Relaxed structures: Pm-3m BaZrO3(110) on P6322 CaTa4O11(10-12)

4 cells of BaZrO3(110) on 1 of CaTa4O11(10-12), with [1-10] along [1-210]; the film is strained by +4.5% and −2.8% in the plane and −0.6% along its normal. The learned potential PET-MAD placed the film on the substrate, for up to three pairs of terminations. DFT then relaxed up to 6 Å on each side of the interface, with the rest of the substrate held and the rest of the film rigid, and the same atoms of each slab alone.

The interface (28 Ba, 10 Ca, 194 O, 40 Ta and 28 Zr atoms), relaxed in r2SCAN+rVV10:
300
Lattice="6.2024 0 0 0 16.3126 0 0 0 53.76" pbc="T T F"
O 3.516 1.743 6.728
O 2.388 9.675 6.879
O 5.702 9.677 6.862
O 0.894 11.97 6.874
O 0.604 1.576 6.95
O 2.381 3.977 7.213
O 1.583 6.738 7.153
O 1.928 14.846 7.28
Ta 5.046 0.982 7.408
Ta 4.06 9.016 7.386
O 4.284 7.166 7.548
O 4.721 15.504 7.689
Ta 2.886 5.687 7.81
Ca 6.179 13.731 7.841
Ta 0.974 10.565 7.946
Ta 2.033 2.237 8.081
O 4.725 4.848 8.512
O 3.994 13.25 8.777
Ta 2.896 14.903 8.779
O 2.449 0.59 9.023
Ca 0.071 6.828 8.998
O 4.057 9.754 9.004
O 5.035 1.662 9.052
O 6.005 11.686 9.247
O 0.775 3.159 9.289
O 2.207 11.355 9.333
O 2.138 5.796 9.511
O 1.393 14.003 9.63
O 3.098 3.086 9.717
O 0.515 9.088 9.656
Ta 5.05 3.528 9.844
Ta 4.119 11.598 9.87
O 0.016 4.862 10.732
O 3.631 15.093 10.844
Ta 1.983 4.362 10.916
Ta 1.06 12.549 10.892
O 3.882 4.76 11.313
O 5.597 7.312 11.269
O 4.656 10.334 11.275
O 3.064 12.353 11.328
O 5.41 12.976 11.287
O 5.121 2.338 11.433
Ca 3.156 0.916 11.629
Ta 0.02 9.185 11.555
O 1 10.888 11.856
O 1.594 2.924 12.076
O 1.565 5.7 12.339
Ta 5.332 5.7 12.339
O 1.536 13.857 12.339
Ta 3.971 13.857 12.339
O 1.594 8.476 12.601
O 1 0.513 12.821
Ta 0 2.212 13.012
Ca 3.101 10.368 13.012
O 3.869 6.576 13.34
O 5.434 14.733 13.34
O 5.609 4.066 13.38
O 5.202 9.153 13.374
O 3.101 15.358 13.404
O 4.609 1.19 13.595
Ta 1.986 6.973 13.793
O 3.694 12.607 13.821
Ta 1.115 15.129 13.793
O 0 6.558 13.968
O 3.101 8.381 14.752
O 0.593 2.331 14.899
Ta 5.087 7.965 14.927
Ta 4.217 16.122 14.927
O 1.508 13.749 15.125
O 2.101 5.785 15.345
O 2.508 10.873 15.339
O 0 15.893 15.315
O 2.333 0.206 15.38
O 0.768 8.362 15.38
Ca 0 4.57 15.707
Ta 3.101 12.726 15.707
O 4.102 14.425 15.898
O 4.695 6.462 16.119
Ta 0.87 1.081 16.381
O 4.637 1.081 16.381
Ta 2.231 9.238 16.381
O 4.667 9.238 16.381
O 4.695 12.014 16.643
O 4.102 4.05 16.863
Ta 3.101 5.749 17.055
Ca 0 13.906 17.055
O 2.333 1.957 17.382
O 0 2.583 17.447
O 2.508 7.603 17.422
O 0.768 10.114 17.382
O 2.101 12.691 17.416
O 1.508 4.727 17.637
Ta 4.217 2.354 17.835
Ta 5.087 10.51 17.835
O 0.593 16.145 17.863
O 3.101 10.095 18.01
O 0 11.918 18.794
O 3.694 5.868 18.941
Ta 1.115 3.347 18.969
Ta 1.986 11.503 18.969
O 4.609 0.973 19.167
O 3.101 3.118 19.357
O 5.434 3.743 19.422
O 5.202 9.322 19.387
O 3.869 11.899 19.422
O 5.609 14.41 19.381
Ca 3.101 8.107 19.749
Ta 0 16.264 19.749
O 1 1.65 19.94
O 1.594 9.999 20.161
O 1.536 4.619 20.423
Ta 3.971 4.619 20.423
O 1.565 12.775 20.423
Ta 5.332 12.775 20.423
O 1.594 15.551 20.685
O 1.02 7.581 20.832
Ca 3.115 1.246 21.136
Ta 0.041 9.292 21.111
O 5.427 5.559 21.404
O 5.185 16.273 21.433
O 3.088 6.165 21.535
O 5.599 11.151 21.456
O 3.881 13.686 21.481
O 4.616 8.314 21.656
Ta 1.095 5.914 21.809
O 3.685 3.47 21.933
Ta 1.965 14.075 21.921
O 0.006 13.613 22.041
O 3.051 15.525 22.798
O 0.678 9.42 22.929
Ta 5.033 15.001 22.9
Ta 4.306 6.918 22.955
O 1.526 4.566 23.21
O 0.133 6.782 23.326
O 0.734 15.467 23.402
O 2.573 1.783 23.631
O 2.592 7.595 23.638
O 2.073 12.905 23.552
Ca 0.012 11.66 23.658
Ta 3.029 3.677 24.044
O 4.172 5.27 23.976
O 4.767 13.583 24.177
O 4.886 8.159 24.443
O 4.555 16.26 24.353
Ta 2.16 0.073 24.489
Ta 1.073 8.325 24.629
O 3.883 11.125 24.699
O 4.848 2.925 24.86
Ca 0.054 4.931 25.037
Ta 3.209 12.953 25.244
O 0.628 0.77 25.424
O 0.172 10.027 25.384
O 2.541 14.779 25.442
Ta 4.961 1.228 25.616
Ta 4.385 9.515 25.557
O 2.253 3.95 25.716
O 0.688 7.008 25.835
O 2.58 8.969 26.02
O 3.094 0.904 26.217
O 1.954 12.56 26.657
O 4.572 12.919 26.72
O 5.239 4.692 27.1
O 4.955 9.038 27.295
O 5.307 0.802 27.451
Ba 0.44 14.786 27.712
Zr 3.601 4.7 28.141
Ba 0.378 10.943 28.103
O 3.107 6.711 28.22
Ba 0.542 2.817 28.295
Ba 0.197 6.779 28.313
Zr 3.395 0.639 28.394
Zr 3.343 12.855 28.371
O 3.13 14.933 28.354
O 3.194 2.722 28.465
Zr 3.257 8.74 28.452
O 3.133 10.804 28.538
O 1.57 0.619 29.558
O 1.479 8.794 29.567
O 1.611 4.786 29.681
O 1.643 12.941 29.673
O 4.868 12.887 29.704
O 4.741 4.806 29.809
O 4.581 8.652 29.941
O 4.609 0.61 29.985
Zr 0.162 0.625 31.18
O 0.151 2.685 31.17
Ba 3.327 2.721 31.244
Zr 0.209 4.733 31.208
Ba 3.242 6.658 31.247
Zr 0.132 8.806 31.248
O 0.138 10.842 31.212
Zr 0.189 12.907 31.192
O 0.193 6.776 31.3
Ba 3.291 10.851 31.285
O 0.167 14.922 31.332
Ba 3.261 14.934 31.264
O 1.708 0.649 32.69
O 4.809 0.649 32.69
O 1.708 4.727 32.69
O 4.809 4.727 32.69
O 1.708 8.805 32.69
O 4.809 8.805 32.69
O 1.708 12.883 32.69
O 4.809 12.883 32.69
Zr 3.259 0.649 34.164
Ba 0.158 2.688 34.164
O 3.259 2.688 34.164
Zr 3.259 4.727 34.164
Ba 0.158 6.766 34.164
O 3.259 6.766 34.164
Zr 3.259 8.805 34.164
Ba 0.158 10.844 34.164
O 3.259 10.844 34.164
Zr 3.259 12.883 34.164
Ba 0.158 14.922 34.164
O 3.259 14.922 34.164
O 1.708 0.649 35.637
O 4.809 0.649 35.637
O 1.708 4.727 35.637
O 4.809 4.727 35.637
O 1.708 8.805 35.637
O 4.809 8.805 35.637
O 1.708 12.883 35.637
O 4.809 12.883 35.637
Zr 0.158 0.649 37.111
O 0.158 2.688 37.111
Ba 3.259 2.688 37.111
Zr 0.158 4.727 37.111
O 0.158 6.766 37.111
Ba 3.259 6.766 37.111
Zr 0.158 8.805 37.111
O 0.158 10.844 37.111
Ba 3.259 10.844 37.111
Zr 0.158 12.883 37.111
O 0.158 14.922 37.111
Ba 3.259 14.922 37.111
O 1.708 0.649 38.584
O 4.809 0.649 38.584
O 1.708 4.727 38.584
O 4.809 4.727 38.584
O 1.708 8.805 38.584
O 4.809 8.805 38.584
O 1.708 12.883 38.584
O 4.809 12.883 38.584
Zr 3.259 0.649 40.058
Ba 0.158 2.688 40.058
O 3.259 2.688 40.058
Zr 3.259 4.727 40.058
Ba 0.158 6.766 40.058
O 3.259 6.766 40.058
Zr 3.259 8.805 40.058
Ba 0.158 10.844 40.058
O 3.259 10.844 40.058
Zr 3.259 12.883 40.058
Ba 0.158 14.922 40.058
O 3.259 14.922 40.058
O 1.708 0.649 41.531
O 4.809 0.649 41.531
O 1.708 4.727 41.531
O 4.809 4.727 41.531
O 1.708 8.805 41.531
O 4.809 8.805 41.531
O 1.708 12.883 41.531
O 4.809 12.883 41.531
Zr 0.229 0.65 43.023
O 0.084 2.689 43.037
Ba 3.32 2.689 42.978
Zr 0.229 4.728 43.023
O 0.084 6.768 43.037
Ba 3.32 6.767 42.978
Zr 0.229 8.806 43.023
O 0.084 10.846 43.037
Ba 3.32 10.845 42.978
Zr 0.229 12.884 43.023
O 0.084 14.924 43.037
Ba 3.32 14.923 42.978
O 4.656 0.648 44.328
O 4.656 4.726 44.328
O 4.656 8.804 44.328
O 4.656 12.883 44.328
O 1.586 0.65 44.586
O 1.586 4.729 44.586
O 1.586 8.807 44.586
O 1.586 12.885 44.586
Zr 3.588 0.65 45.98
Ba 0.322 2.691 46.021
Zr 3.588 4.729 45.98
Ba 0.322 6.769 46.021
Zr 3.588 8.807 45.98
Ba 0.322 10.847 46.021
Zr 3.588 12.885 45.98
Ba 0.322 14.925 46.021
O 3.065 2.69 46.149
O 3.065 6.768 46.149
O 3.065 10.846 46.149
O 3.065 14.924 46.149
O 5.186 0.65 47.024
O 5.186 4.728 47.024
O 5.186 8.807 47.024
O 5.186 12.885 47.024

The strained slab of Pm-3m BaZrO3(110) alone (28 Ba, 84 O and 28 Zr atoms), relaxed in r2SCAN+rVV10:
140
Lattice="6.2024 0 0 0 16.3126 0 0 0 33.6" pbc="T T F"
O 5.17 0.664 6.896
O 5.17 4.742 6.895
O 5.17 8.821 6.895
O 5.169 12.899 6.895
O 3.062 2.704 7.777
O 3.061 6.782 7.775
O 3.061 10.859 7.775
O 3.062 14.938 7.777
Zr 3.576 0.664 7.944
Ba 0.317 2.704 7.883
Zr 3.576 4.743 7.943
Ba 0.316 6.782 7.882
Zr 3.576 8.821 7.943
Ba 0.316 10.86 7.882
Zr 3.576 12.898 7.943
Ba 0.316 14.938 7.883
O 1.587 0.664 9.325
O 1.587 4.743 9.325
O 1.587 8.821 9.325
O 1.587 12.898 9.325
O 4.656 0.663 9.591
O 4.656 4.743 9.591
O 4.656 8.82 9.591
O 4.657 12.897 9.591
Zr 0.225 0.664 10.89
O 0.089 2.703 10.877
Ba 3.318 2.703 10.93
Zr 0.225 4.742 10.89
O 0.09 6.781 10.879
Ba 3.317 6.781 10.93
Zr 0.225 8.82 10.89
O 0.088 10.859 10.879
Ba 3.319 10.859 10.931
Zr 0.225 12.898 10.89
O 0.089 14.937 10.878
Ba 3.318 14.937 10.93
O 1.707 0.663 12.38
O 4.808 0.663 12.38
O 1.707 4.742 12.38
O 4.808 4.742 12.38
O 1.707 8.82 12.38
O 4.808 8.82 12.38
O 1.707 12.898 12.38
O 4.808 12.898 12.38
Zr 3.258 0.663 13.853
Ba 0.156 2.703 13.853
O 3.258 2.703 13.853
Zr 3.258 4.742 13.853
Ba 0.156 6.781 13.853
O 3.258 6.781 13.853
Zr 3.258 8.82 13.853
Ba 0.156 10.859 13.853
O 3.258 10.859 13.853
Zr 3.258 12.898 13.853
Ba 0.156 14.937 13.853
O 3.258 14.937 13.853
O 1.707 0.663 15.327
O 4.808 0.663 15.327
O 1.707 4.742 15.327
O 4.808 4.742 15.327
O 1.707 8.82 15.327
O 4.808 8.82 15.327
O 1.707 12.898 15.327
O 4.808 12.898 15.327
Zr 0.156 0.663 16.8
O 0.156 2.703 16.8
Ba 3.258 2.703 16.8
Zr 0.156 4.742 16.8
O 0.156 6.781 16.8
Ba 3.258 6.781 16.8
Zr 0.156 8.82 16.8
O 0.156 10.859 16.8
Ba 3.258 10.859 16.8
Zr 0.156 12.898 16.8
O 0.156 14.937 16.8
Ba 3.258 14.937 16.8
O 1.707 0.663 18.274
O 4.808 0.663 18.274
O 1.707 4.742 18.274
O 4.808 4.742 18.274
O 1.707 8.82 18.274
O 4.808 8.82 18.274
O 1.707 12.898 18.274
O 4.808 12.898 18.274
Zr 3.258 0.663 19.747
Ba 0.156 2.703 19.747
O 3.258 2.703 19.747
Zr 3.258 4.742 19.747
Ba 0.156 6.781 19.747
O 3.258 6.781 19.747
Zr 3.258 8.82 19.747
Ba 0.156 10.859 19.747
O 3.258 10.859 19.747
Zr 3.258 12.898 19.747
Ba 0.156 14.937 19.747
O 3.258 14.937 19.747
O 1.707 0.663 21.221
O 4.808 0.663 21.221
O 1.707 4.742 21.221
O 4.808 4.742 21.221
O 1.707 8.82 21.221
O 4.808 8.82 21.221
O 1.707 12.898 21.221
O 4.808 12.898 21.221
Zr 0.228 0.664 22.713
O 0.083 2.704 22.727
Ba 3.319 2.703 22.668
Zr 0.228 4.743 22.713
O 0.083 6.782 22.727
Ba 3.319 6.781 22.668
Zr 0.228 8.821 22.713
O 0.083 10.86 22.727
Ba 3.319 10.859 22.668
Zr 0.228 12.899 22.713
O 0.083 14.938 22.727
Ba 3.319 14.938 22.668
O 4.655 0.663 24.017
O 4.655 4.741 24.017
O 4.655 8.819 24.017
O 4.655 12.897 24.017
O 1.585 0.665 24.275
O 1.585 4.743 24.275
O 1.585 8.821 24.275
O 1.585 12.899 24.275
Zr 3.586 0.665 25.67
Ba 0.321 2.705 25.711
Zr 3.586 4.743 25.67
Ba 0.321 6.783 25.711
Zr 3.586 8.821 25.67
Ba 0.321 10.861 25.711
Zr 3.586 12.899 25.67
Ba 0.321 14.94 25.711
O 3.064 2.704 25.839
O 3.064 6.782 25.839
O 3.064 10.861 25.839
O 3.064 14.939 25.839
O 5.185 0.665 26.713
O 5.185 4.743 26.713
O 5.185 8.821 26.713
O 5.185 12.899 26.713
